Relaxed structures: I-42d MgGeP2(110) on P-3m1 CaCd2Sb2(0001)

3 cells of MgGeP2(110) on 7 of CaCd2Sb2(0001), with [1-10] along [1-100]; the film is strained by +2.8% and −0.5% in the plane and −1.1% along its normal. The learned potential PET-MAD placed the film on the substrate, for up to three pairs of terminations. DFT then relaxed up to 6 Å on each side of the interface, with the rest of the substrate held and the rest of the film rigid, and the same atoms of each slab alone.

The interface (21 Ca, 42 Cd, 27 Ge, 27 Mg, 54 P and 42 Sb atoms), relaxed in r2SCAN+rVV10:
213
Lattice="0 8.0813 0 -16.3302 -4.0407 0 0 0 53.76" pbc="T T F"
Cd -13.999 -2.693 7.34
Cd -11.666 1.348 7.34
Cd -7.001 1.348 7.34
Cd -2.335 1.348 7.34
Cd -9.334 5.389 7.34
Cd -4.668 5.389 7.34
Cd -0.002 5.389 7.34
Sb -11.667 -1.343 7.883
Sb -7.001 -1.343 7.883
Sb -14 2.697 7.883
Sb -9.334 2.697 7.883
Sb -4.668 2.697 7.883
Sb -0.002 2.697 7.883
Sb -2.335 6.738 7.883
Ca -13.997 0 9.848
Ca -9.331 0 9.848
Ca -4.665 0 9.848
Ca 0.001 0 9.848
Ca -11.664 4.041 9.848
Ca -6.998 4.041 9.848
Ca -2.332 4.041 9.848
Sb -13.997 -2.694 11.618
Sb -11.664 1.347 11.618
Sb -6.999 1.347 11.618
Sb -2.333 1.347 11.618
Sb -9.332 5.388 11.618
Sb -4.666 5.388 11.618
Sb 0 5.388 11.618
Cd -11.664 -1.347 12.632
Cd -6.999 -1.347 12.632
Cd -13.997 2.694 12.632
Cd -9.332 2.694 12.632
Cd -4.666 2.694 12.632
Cd 0 2.694 12.632
Cd -2.333 6.734 12.632
Cd -13.997 -2.694 14.596
Cd -11.664 1.347 14.596
Cd -6.999 1.347 14.596
Cd -2.333 1.347 14.596
Cd -9.332 5.388 14.596
Cd -4.666 5.388 14.596
Cd 0 5.388 14.596
Sb -11.664 -1.347 15.611
Sb -6.999 -1.347 15.611
Sb -13.997 2.694 15.611
Sb -9.332 2.694 15.611
Sb -4.666 2.694 15.611
Sb 0 2.694 15.611
Sb -2.333 6.734 15.611
Ca -13.997 0 17.404
Ca -9.332 0 17.404
Ca -4.666 0 17.404
Ca 0 0 17.404
Ca -11.664 4.041 17.404
Ca -6.999 4.041 17.404
Ca -2.333 4.041 17.404
Sb -13.997 -2.694 19.197
Sb -11.664 1.347 19.197
Sb -6.999 1.347 19.197
Sb -2.333 1.347 19.197
Sb -9.332 5.388 19.197
Sb -4.666 5.388 19.197
Sb 0 5.388 19.197
Cd -11.664 -1.347 20.211
Cd -6.999 -1.347 20.211
Cd -13.997 2.694 20.211
Cd -9.332 2.694 20.211
Cd -4.666 2.694 20.211
Cd 0 2.694 20.211
Cd -2.333 6.734 20.211
Cd -13.997 -2.694 22.175
Cd -11.664 1.347 22.175
Cd -6.999 1.347 22.175
Cd -2.333 1.347 22.175
Cd -9.332 5.388 22.175
Cd -4.666 5.388 22.175
Cd 0 5.388 22.175
Sb -4.667 2.676 23.142
Sb -7.024 -1.351 23.16
Sb -16.328 -1.331 23.18
Sb -11.673 -1.346 23.177
Sb -13.986 2.705 23.177
Sb -9.33 2.699 23.196
Sb -2.319 6.717 23.155
Ca -4.664 -0.2 24.947
Ca -9.377 -0.057 24.985
Ca -13.954 0.111 25.018
Ca -16.326 4.006 24.964
Ca -11.671 4.106 25.049
Ca -6.923 4.097 24.966
Ca -2.426 4.075 25.036
Sb -6.917 1.349 26.34
Sb -2.394 1.272 26.397
Sb -14.176 -2.604 26.614
Sb -11.238 1.532 26.89
Sb -4.729 5.269 27.017
Sb -16.025 1.534 27.215
Sb -9.711 5.391 27.388
Cd -0.22 2.718 27.463
Cd -7.4 -1.103 27.661
Cd -12.42 -0.847 27.737
Cd -4.558 2.416 27.708
Cd -2.442 6.81 27.718
Cd -13.541 3.011 27.814
Cd -8.526 2.885 28.035
P -1.51 3.362 29.669
Ge -0.155 5.188 29.936
Mg -5.444 5.281 29.912
P -6.697 -0.634 29.991
Ge -5.459 1.279 29.977
Mg -10.906 1.383 29.982
P -12.308 3.433 29.989
Ge -10.875 5.199 29.976
P -6.932 3.15 30.1
P -1.449 7.156 30.07
P -12.053 -0.872 30.223
Mg -0.235 1.297 30.274
P -14.933 1.156 31.71
P -9.467 5.21 31.832
P -4.07 1.192 31.873
Ge -13.608 -0.755 31.966
Mg -8.119 -0.741 32.005
Mg -2.619 3.245 31.96
Ge -2.782 7.329 31.993
P -14.935 -2.676 32.135
P -9.488 1.388 32.098
Mg -13.595 3.277 32.071
Ge -8.164 3.3 32.051
P -4.043 5.361 32.069
P -12.254 -0.627 33.873
Mg -16.264 1.27 33.933
P -6.767 3.393 33.904
P -1.343 7.429 33.855
Ge -16.325 -2.779 34.018
Ge -10.862 1.252 33.985
Mg -5.426 1.254 34
Mg -10.866 5.324 33.964
Ge -5.409 5.282 33.983
P -6.765 -0.892 34.12
P -12.2 3.165 34.139
P -1.31 3.179 34.119
P -14.941 -2.904 35.888
P -9.498 1.137 35.888
P -4.055 5.177 35.888
Mg -13.588 -0.762 36.006
Ge -8.14 -0.764 36.007
Ge -13.584 3.277 36.007
Mg -8.145 3.279 36.006
Ge -2.697 3.277 36.007
Mg -2.701 7.319 36.006
P -14.943 1.38 36.123
P -4.056 1.38 36.123
P -9.5 5.421 36.123
P -6.778 -0.64 37.897
P -12.221 3.401 37.897
P -1.334 3.401 37.897
Mg -16.311 -2.781 38.015
Ge -16.307 1.258 38.015
Mg -10.867 1.26 38.015
Ge -5.42 1.258 38.015
Ge -10.864 5.298 38.015
Mg -5.424 5.301 38.015
P -12.22 -0.882 38.133
P -6.776 3.158 38.133
P -1.333 7.199 38.133
P -14.941 1.137 39.907
P -4.055 1.137 39.907
P -9.498 5.177 39.907
Ge -13.584 -0.764 40.026
Mg -8.145 -0.762 40.025
Mg -13.588 3.279 40.025
Ge -8.14 3.277 40.026
Mg -2.701 3.279 40.025
Ge -2.697 7.318 40.026
P -14.943 -2.661 40.142
P -9.5 1.38 40.142
P -4.056 5.421 40.142
P -12.24 -0.637 41.949
P -6.796 3.403 41.949
P -1.353 7.444 41.949
Ge -16.325 -2.771 42.017
Mg -16.307 1.252 42.027
Ge -10.881 1.269 42.017
Mg -5.42 1.252 42.027
Mg -10.863 5.293 42.027
Ge -5.438 5.31 42.017
P -6.802 -0.875 42.165
P -12.246 3.166 42.165
P -1.359 3.166 42.165
P -14.943 -2.883 43.897
P -9.5 1.158 43.897
P -4.056 5.198 43.897
Ge -8.176 -0.764 44.074
Ge -13.619 3.277 44.074
Ge -2.732 3.277 44.074
Mg -13.568 -0.77 44.157
P -14.948 1.349 44.207
P -4.061 1.349 44.207
Mg -8.125 3.271 44.157
P -9.505 5.39 44.207
Mg -2.682 7.312 44.157
Ge -11.316 -2.611 45.619
Ge -5.873 1.429 45.619
Ge -0.429 5.47 45.619
Mg -11.192 1.233 45.748
Mg -0.306 1.233 45.748
Mg -5.749 5.273 45.748
P -6.972 -0.566 46.066
P -12.416 3.475 46.066
P -1.529 3.475 46.066
P -12.366 -0.867 46.427
P -6.923 3.174 46.427
P -1.479 7.214 46.427

The strained slab of I-42d MgGeP2(110) alone (27 Ge, 27 Mg and 54 P atoms), relaxed in r2SCAN+rVV10:
108
Lattice="0 8.0813 0 -16.3302 -4.0407 0 0 0 30.24" pbc="T T F"
P -6.931 -0.663 6.707
P -12.374 3.378 6.707
P -1.488 3.377 6.707
P -12.411 -0.972 7.08
P -6.968 3.068 7.081
P -1.524 7.108 7.082
Mg -11.175 1.268 7.377
Mg -0.288 1.267 7.378
Mg -5.731 5.308 7.377
Ge -5.867 1.07 7.517
Ge -11.311 5.111 7.517
Ge -0.424 5.109 7.517
P -14.932 1.172 8.914
P -4.046 1.172 8.913
P -9.489 5.212 8.913
Mg -8.111 -0.732 8.985
Mg -13.554 3.309 8.985
Mg -2.667 3.308 8.985
Ge -13.61 -0.767 9.063
Ge -8.166 3.274 9.063
Ge -2.723 7.314 9.064
P -14.948 -2.679 9.237
P -9.505 1.362 9.237
P -4.061 5.402 9.237
P -12.247 -0.65 10.98
P -6.803 3.391 10.98
P -1.359 7.431 10.98
Ge -16.325 -2.795 11.118
Ge -10.882 1.246 11.118
Mg -16.302 1.268 11.095
Mg -5.416 1.268 11.095
Mg -10.859 5.309 11.095
Ge -5.438 5.287 11.118
P -6.795 -0.886 11.188
P -12.238 3.155 11.188
P -1.351 3.155 11.188
P -14.942 -2.902 12.992
P -9.499 1.139 12.992
P -4.056 5.18 12.992
Mg -13.589 -0.76 13.11
Ge -8.141 -0.761 13.111
Ge -13.585 3.279 13.111
Mg -8.146 3.281 13.11
Ge -2.698 3.279 13.111
Mg -2.702 7.321 13.11
P -14.944 1.382 13.227
P -4.057 1.382 13.227
P -9.501 5.423 13.227
P -6.779 -0.637 15.001
P -12.222 3.403 15.001
P -1.335 3.403 15.001
Mg -16.311 -2.778 15.12
Ge -16.308 1.26 15.119
Mg -10.868 1.262 15.12
Ge -5.421 1.26 15.119
Ge -10.865 5.301 15.119
Mg -5.425 5.303 15.12
P -12.221 -0.88 15.237
P -6.777 3.16 15.237
P -1.334 7.201 15.237
P -14.942 1.139 17.011
P -4.056 1.139 17.011
P -9.499 5.18 17.011
Ge -13.585 -0.761 17.13
Mg -8.146 -0.76 17.129
Mg -13.589 3.281 17.129
Ge -8.141 3.279 17.13
Mg -2.702 3.281 17.129
Ge -2.698 7.32 17.13
P -14.944 -2.659 17.246
P -9.501 1.382 17.246
P -4.057 5.423 17.246
Ge -16.326 -2.769 19.121
P -12.241 -0.635 19.053
Mg -16.308 1.255 19.131
Ge -10.882 1.272 19.121
Mg -5.421 1.255 19.131
P -6.797 3.406 19.053
Mg -10.864 5.295 19.131
Ge -5.439 5.312 19.121
P -1.354 7.446 19.053
P -6.803 -0.872 19.269
P -12.246 3.168 19.269
P -1.36 3.168 19.269
P -14.944 -2.881 21.001
P -9.501 1.16 21.001
P -4.057 5.201 21.001
Ge -8.176 -0.761 21.179
Ge -13.62 3.279 21.179
Ge -2.733 3.279 21.179
Mg -13.569 -0.767 21.262
P -14.949 1.351 21.311
P -4.062 1.351 21.311
Mg -8.126 3.273 21.262
P -9.505 5.392 21.311
Mg -2.683 7.314 21.262
Ge -11.317 -2.609 22.723
Ge -5.874 1.431 22.723
Ge -0.43 5.472 22.723
Mg -11.193 1.235 22.852
Mg -0.307 1.235 22.852
Mg -5.75 5.276 22.852
P -6.973 -0.563 23.171
P -12.417 3.477 23.171
P -1.53 3.477 23.171
P -12.367 -0.865 23.531
P -6.924 3.176 23.531
P -1.48 7.217 23.531
